Relaxed crystal structures

Pr2Ti2O5S2 (I4/mmm), relaxed in r2SCAN:
{"group": "I4/mmm", "cell": {"a": 3.866, "c": 23.421}, "sites": [["Pr", "4e", 0, 0, 0.3351], ["Ti", "4e", 0, 0, 0.0765], ["O", "2a", 0, 0, 0], ["O", "8g", 0, 0.5, 0.0949], ["S", "4e", 0, 0, 0.2029]]}

TiS3 (P21/m), relaxed in r2SCAN:
{"group": "P2_1/m", "cell": {"a": 5.037, "b": 3.415, "c": 9.045, "beta": 97.42}, "sites": [["Ti", "2e", 0.2843, 0.25, 0.6485], ["S", "2e", 0.7614, 0.25, 0.5486], ["S", "2e", 0.4745, 0.25, 0.1846], ["S", "2e", 0.8779, 0.25, 0.1837]]}

Ti4OS7 (P21/m), relaxed in r2SCAN:
{"group": "P2_1/m", "cell": {"a": 23.29, "b": 3.37, "c": 5.996, "beta": 92.17}, "sites": [["Ti", "2e", 0.0531, 0.25, -0.0211], ["Ti", "2e", 0.18, 0.75, -0.0395], ["Ti", "2e", 0.3084, 0.25, -0.0209], ["Ti", "2e", 0.436, 0.75, -0.0087], ["O", "2e", 0.0275, 0.75, 0.1193], ["S", "2e", 0.1402, 0.25, 0.2038], ["S", "2e", 0.2659, 0.75, 0.2076], ["S", "2e", 0.3938, 0.25, 0.2228], ["S", "2e", 0.5214, 0.75, 0.2379], ["S", "2e", 0.0933, 0.75, 0.7252], ["S", "2e", 0.2225, 0.25, 0.7336], ["S", "2e", 0.3506, 0.75, 0.7471]]}

Ti3O2S4 (C2/m), relaxed in r2SCAN:
{"group": "C2/m", "cell": {"a": 12.502, "b": 3.548, "c": 29.972, "beta": 89.87}, "sites": [["Ti", "4i", 0.2233, 0, 0.0459], ["Ti", "4i", 0.9338, 0, 0.0442], ["Ti", "4i", 0.3093, 0, 0.1548], ["Ti", "4i", 0.8161, 0, 0.2561], ["Ti", "4i", 0.2887, 0, 0.3532], ["Ti", "4i", 0.7656, 0, 0.4514], ["O", "4i", 0.2216, 0, 0.1044], ["O", "4i", 0.7612, 0, 0.0308], ["O", "4i", 0.0769, 0, 0.0288], ["O", "4i", 0.3926, 0, 0.0439], ["S", "4i", 0.9315, 0, 0.1241], ["S", "4i", 0.7069, 0, 0.1882], ["S", "4i", 0.4223, 0, 0.2236], ["S", "4i", 0.1954, 0, 0.2839], ["S", "4i", 0.9083, 0, 0.3255], ["S", "4i", 0.6719, 0, 0.3807], ["S", "4i", 0.3828, 0, 0.424], ["S", "4i", 0.1452, 0, 0.4778]]}

Ti2O3S (C2), relaxed in r2SCAN:
{"group": "C2", "cell": {"a": 12.291, "b": 3.672, "c": 31.193, "beta": 80.18}, "sites": [["Ti", "4c", 0.2075, 0, 0.0447], ["Ti", "4c", 0.9148, 0, 0.043], ["Ti", "4c", 0.8627, -0.0001, 0.16], ["Ti", "4c", 0.1556, -0.0001, 0.1617], ["Ti", "4c", 0.2781, -0.0001, 0.2486], ["Ti", "4c", 0.9838, -0.0003, 0.2473], ["Ti", "4c", 0.3145, 0.0327, 0.355], ["Ti", "4c", 0.7822, 0.0064, 0.453], ["O", "4c", 0.166, 0, 0.1017], ["O", "4c", 0.7466, 0, 0.0311], ["O", "4c", 0.0669, 0, 0.0265], ["O", "4c", 0.374, 0, 0.0425], ["O", "4c", 0.9045, 0, 0.103], ["O", "4c", 0.3235, -0.0001, 0.1733], ["O", "4c", 0.0036, -0.0004, 0.178], ["O", "4c", 0.696, -0.0001, 0.1624], ["O", "4c", 0.2483, 0.0025, 0.3056], ["O", "4c", 0.8182, -0.0001, 0.2348], ["O", "4c", 0.1364, 0.0001, 0.2321], ["O", "4c", 0.4477, -0.0003, 0.247], ["S", "4c", 0.9488, 0.0034, 0.3251], ["S", "4c", 0.6986, 0.0103, 0.3871], ["S", "4c", 0.4, 0.0089, 0.4215], ["S", "4c", 0.1495, 0.0074, 0.4812]]}

Ti17O24S10 (C2), relaxed in r2SCAN:
{"group": "C2", "cell": {"a": 12.311, "b": 3.659, "c": 33.693, "beta": 92.04}, "sites": [["Ti", "4c", 0.2304, 0.0002, 0.0409], ["Ti", "4c", 0.9375, 0.0002, 0.0393], ["Ti", "4c", 0.947, 0.0001, 0.1461], ["Ti", "4c", 0.2401, 0.0001, 0.1476], ["Ti", "4c", 0.4079, 0.0002, 0.2272], ["Ti", "4c", 0.1134, 0, 0.2258], ["Ti", "4c", 0.5004, 0.0339, 0.3243], ["Ti", "4c", 0.0118, -0.0128, 0.4135], ["Ti", "2b", 0, 0.5111, 0.5], ["O", "4c", 0.2187, 0.0002, 0.0929], ["O", "4c", 0.7628, 0.0002, 0.0283], ["O", "4c", 0.0806, 0.0002, 0.0242], ["O", "4c", 0.3958, 0.0002, 0.0389], ["O", "4c", 0.959, 0.0002, 0.094], ["O", "4c", 0.4143, 0.0001, 0.1583], ["O", "4c", 0.097, -0.0002, 0.1626], ["O", "4c", 0.7814, 0.0001, 0.1482], ["O", "4c", 0.408, 0.0029, 0.279], ["O", "4c", 0.9412, 0.0002, 0.2144], ["O", "4c", 0.2577, 0.0004, 0.212], ["O", "4c", 0.5768, -0.0001, 0.2257], ["S", "4c", 0.1189, 0.0036, 0.297], ["S", "4c", 0.8987, 0.0094, 0.353], ["S", "4c", 0.6169, 0.0077, 0.3854], ["S", "4c", 0.3956, 0.0082, 0.4389], ["S", "4c", 0.1144, 0.0041, 0.4747]]}

Ti2O3S (C2), relaxed in PBEsol:
{"group": "C2", "cell": {"a": 12.272, "b": 3.659, "c": 31.044, "beta": 78.92}, "sites": [["Ti", "4c", 0.2049, 0.0001, 0.0449], ["Ti", "4c", 0.9119, 0.0001, 0.043], ["Ti", "4c", 0.8533, 0.0001, 0.1609], ["Ti", "4c", 0.1466, 0.0001, 0.1628], ["Ti", "4c", 0.2635, 0, 0.25], ["Ti", "4c", 0.969, 0.0002, 0.2482], ["Ti", "4c", 0.2952, 0.0203, 0.3569], ["Ti", "4c", 0.7753, 0.0081, 0.4534], ["O", "4c", 0.1603, 0.0001, 0.1024], ["O", "4c", 0.745, 0.0001, 0.031], ["O", "4c", 0.0653, 0.0001, 0.0267], ["O", "4c", 0.3712, 0.0001, 0.0427], ["O", "4c", 0.8983, 0.0001, 0.1034], ["O", "4c", 0.3133, 0.0001, 0.1746], ["O", "4c", -0.0067, -0.0001, 0.1789], ["O", "4c", 0.687, 0.0001, 0.1632], ["O", "4c", 0.23, 0.0011, 0.3076], ["O", "4c", 0.8042, 0.0001, 0.236], ["O", "4c", 0.123, 0.0003, 0.2334], ["O", "4c", 0.4328, 0.0001, 0.2484], ["S", "4c", 0.9285, 0.0033, 0.3261], ["S", "4c", 0.6818, 0.0073, 0.3911], ["S", "4c", 0.3905, 0.0063, 0.4198], ["S", "4c", 0.1447, 0.0054, 0.4844]]}

Ti2O3S (C2/m), relaxed in r2SCAN:
{"group": "C2/m", "cell": {"a": 12.269, "b": 3.677, "c": 31.307, "beta": 100.61}, "sites": [["Ti", "4i", 0.0239, 0, 0.2477], ["Ti", "4i", 0.087, 0, 0.0428], ["Ti", "4i", 0.1433, 0, 0.1596], ["Ti", "4i", 0.1492, 0, 0.8383], ["Ti", "4i", 0.1613, 0, 0.3544], ["Ti", "4i", 0.206, 0, 0.9552], ["Ti", "4i", 0.2615, 0, 0.547], ["Ti", "4i", 0.2712, 0, 0.7513], ["O", "4i", 0.0033, 0, 0.1776], ["O", "4i", 0.0548, 0, 0.3067], ["O", "4i", 0.066, 0, 0.9735], ["O", "4i", 0.1001, 0, 0.1028], ["O", "4i", 0.1292, 0, 0.7679], ["O", "4i", 0.1627, 0, 0.8983], ["O", "4i", 0.1943, 0, 0.2362], ["O", "4i", 0.2546, 0, 0.0311], ["O", "4i", 0.3104, 0, 0.1624], ["O", "4i", 0.3171, 0, 0.8266], ["O", "4i", 0.3727, 0, 0.9577], ["O", "4i", 0.4359, 0, 0.7554], ["S", "4i", 0.132, 0, 0.4825], ["S", "4i", 0.226, 0, 0.6767], ["S", "4i", 0.3199, 0, 0.4193], ["S", "4i", 0.4148, 0, 0.6111]]}

Ti2O3S (Cm), relaxed in r2SCAN:
{"group": "Cm", "cell": {"a": 12.316, "b": 3.672, "c": 49.466, "beta": 92.36}, "sites": [["Ti", "2a", 0.2353, 0, 0.0277], ["Ti", "2a", 0.9418, 0, 0.0267], ["Ti", "2a", 0.9527, 0, 0.0995], ["Ti", "2a", 0.2462, 0, 0.1004], ["Ti", "2a", 0.4156, 0, 0.1549], ["Ti", "2a", 0.122, 0, 0.1539], ["Ti", "2a", 0.1327, 0, 0.2266], ["Ti", "2a", 0.4263, 0, 0.2276], ["Ti", "2a", 0.5954, 0, 0.2816], ["Ti", "2a", 0.3005, 0, 0.2808], ["Ti", "2a", 0.7725, 0, 0.9723], ["Ti", "2a", 0.066, 0, 0.9733], ["Ti", "2a", 0.0551, 0, 0.9005], ["Ti", "2a", 0.7616, 0, 0.8996], ["Ti", "2a", 0.5923, 0, 0.8451], ["Ti", "2a", 0.8858, 0, 0.8461], ["Ti", "2a", 0.8754, 0, 0.7735], ["Ti", "2a", 0.5807, 0, 0.7724], ["Ti", "2a", 0.4128, 0, 0.7181], ["Ti", "2a", 0.7082, 0, 0.72], ["Ti", "2a", 0.6892, 0, 0.3478], ["Ti", "2a", 0.2093, 0, 0.4086], ["Ti", "2a", 0.6996, 0, 0.4673], ["Ti", "2a", 0.2076, 0, 0.5268], ["Ti", "2a", 0.7218, 0, 0.586], ["Ti", "2a", 0.2707, 0, 0.6452], ["O", "2a", 0.2242, 0, 0.0631], ["O", "2a", 0.7673, 0, 0.0193], ["O", "2a", 0.0849, 0, 0.0165], ["O", "2a", 0.4006, 0, 0.0264], ["O", "2a", 0.9639, 0, 0.0641], ["O", "2a", 0.4207, 0, 0.1079], ["O", "2a", 0.1032, 0, 0.1107], ["O", "2a", 0.7875, 0, 0.1007], ["O", "2a", 0.4047, 0, 0.1904], ["O", "2a", 0.9475, 0, 0.1465], ["O", "2a", 0.2652, 0, 0.1436], ["O", "2a", 0.5807, 0, 0.1535], ["O", "2a", 0.1438, 0, 0.1912], ["O", "2a", 0.6006, 0, 0.2349], ["O", "2a", 0.2832, 0, 0.2377], ["O", "2a", 0.9673, 0, 0.2281], ["O", "2a", 0.5964, 0, 0.317], ["O", "2a", 0.1283, 0, 0.273], ["O", "2a", 0.4449, 0, 0.2714], ["O", "2a", 0.7641, 0, 0.2806], ["O", "2a", 0.7837, 0, 0.9369], ["O", "2a", 0.2404, 0, 0.9807], ["O", "2a", 0.9229, 0, 0.9835], ["O", "2a", 0.6072, 0, 0.9736], ["O", "2a", 0.0439, 0, 0.936], ["O", "2a", 0.5871, 0, 0.8921], ["O", "2a", 0.9047, 0, 0.8893], ["O", "2a", 0.2203, 0, 0.8993], ["O", "2a", 0.6036, 0, 0.8096], ["O", "2a", 0.0603, 0, 0.8535], ["O", "2a", 0.7427, 0, 0.8564], ["O", "2a", 0.4272, 0, 0.8464], ["O", "2a", 0.8633, 0, 0.8089], ["O", "2a", 0.4074, 0, 0.7655], ["O", "2a", 0.7246, 0, 0.7622], ["O", "2a", 0.0404, 0, 0.7721], ["O", "2a", 0.879, 0, 0.7271], ["O", "2a", 0.5637, 0, 0.7289], ["O", "2a", 0.2447, 0, 0.7182], ["S", "2a", 0.3069, 0, 0.3292], ["S", "2a", 0.0911, 0, 0.3677], ["S", "2a", 0.8107, 0, 0.389], ["S", "2a", 0.5937, 0, 0.4262], ["S", "2a", 0.3142, 0, 0.4496], ["S", "2a", 0.0928, 0, 0.486], ["S", "2a", 0.8147, 0, 0.508], ["S", "2a", 0.6014, 0, 0.5469], ["S", "2a", 0.3273, 0, 0.5657], ["S", "2a", 0.1311, 0, 0.6094], ["S", "2a", 0.8591, 0, 0.6217], ["S", "2a", 0.69, 0, 0.6709], ["S", "2a", 0.4322, 0, 0.6742]]}
